Relaxed structures: MgPd5Te

One point defect at a time was put into MgPd5Te: Mg vacancy; Te vacancy; Pd-on-Te antisite. The perfect cell has 28 atoms. Its lattice was held, and the atoms relaxed.

MgPd5Te (P4/mmm), relaxed in PBEsol:
{"group": "P4/mmm", "cell": {"a": 3.989, "c": 7.293}, "sites": [["Mg", "1a", 0, 0, 0], ["Pd", "1c", 0.5, 0.5, 0], ["Pd", "4i", 0, 0.5, 0.263], ["Te", "1d", 0.5, 0.5, 0.5]]}

A neutral Mg vacancy in MgPd5Te (P4/mmm), 28-atom cell, relaxed in r2SCAN:
{"group": "I4/mmm", "cell": {"a": 8.049, "c": 14.673}, "sites": [["Mg", "2b", 0, 0, 0.5], ["Mg", "4c", 0, 0.5, 0], ["Pd", "8h", 0.2495, 0.2495, 0], ["Pd", "16n", 0, 0.246, 0.129], ["Pd", "16n", 0, 0.2515, 0.3693], ["Te", "8f", 0.25, 0.25, 0.25]]}

A neutral Mg vacancy in MgPd5Te (P4/mmm), 28-atom cell, relaxed in PBEsol:
{"group": "I4/mmm", "cell": {"a": 7.978, "c": 14.586}, "sites": [["Mg", "2b", 0, 0, 0.5], ["Mg", "4c", 0, 0.5, 0], ["Pd", "8h", 0.2488, 0.2488, 0], ["Pd", "16n", 0, 0.2455, 0.1294], ["Pd", "16n", 0, 0.2515, 0.3688], ["Te", "8f", 0.25, 0.25, 0.25]]}

A neutral Te vacancy in MgPd5Te (P4/mmm), 28-atom cell, relaxed in r2SCAN:
{"group": "I4/mmm", "cell": {"a": 8.049, "c": 14.673}, "sites": [["Mg", "8f", 0.25, 0.25, 0.25], ["Pd", "4d", 0, 0.5, 0.25], ["Pd", "4e", 0, 0, 0.2525], ["Pd", "16n", 0, 0.2432, 0.387], ["Pd", "16n", 0, 0.2504, 0.1189], ["Te", "2a", 0, 0, 0], ["Te", "4c", 0, 0.5, 0]]}

A neutral Te vacancy in MgPd5Te (P4/mmm), 28-atom cell, relaxed in PBEsol:
{"group": "I4/mmm", "cell": {"a": 7.978, "c": 14.586}, "sites": [["Mg", "8f", 0.25, 0.25, 0.25], ["Pd", "4d", 0, 0.5, 0.25], ["Pd", "4e", 0, 0, 0.2527], ["Pd", "16n", 0, 0.2426, 0.3883], ["Pd", "16n", 0, 0.2504, 0.1185], ["Te", "2a", 0, 0, 0], ["Te", "4c", 0, 0.5, 0]]}

A neutral Pd-on-Te antisite in MgPd5Te (P4/mmm), 28-atom cell, relaxed in r2SCAN:
{"group": "I4/mmm", "cell": {"a": 8.049, "c": 14.673}, "sites": [["Mg", "8f", 0.25, 0.25, 0.25], ["Pd", "2b", 0, 0, 0.5], ["Pd", "4d", 0, 0.5, 0.25], ["Pd", "4e", 0, 0, 0.2515], ["Pd", "16n", 0, 0.2495, 0.1189], ["Pd", "16n", 0, 0.2503, 0.3816], ["Te", "2a", 0, 0, 0], ["Te", "4c", 0, 0.5, 0]]}

A neutral Pd-on-Te antisite in MgPd5Te (P4/mmm), 28-atom cell, relaxed in PBEsol:
{"group": "I4/mmm", "cell": {"a": 7.978, "c": 14.586}, "sites": [["Mg", "8f", 0.25, 0.25, 0.25], ["Pd", "2b", 0, 0, 0.5], ["Pd", "4d", 0, 0.5, 0.25], ["Pd", "4e", 0, 0, 0.2513], ["Pd", "16n", 0, 0.2496, 0.1185], ["Pd", "16n", 0, 0.2501, 0.3821], ["Te", "2a", 0, 0, 0], ["Te", "4c", 0, 0.5, 0]]}
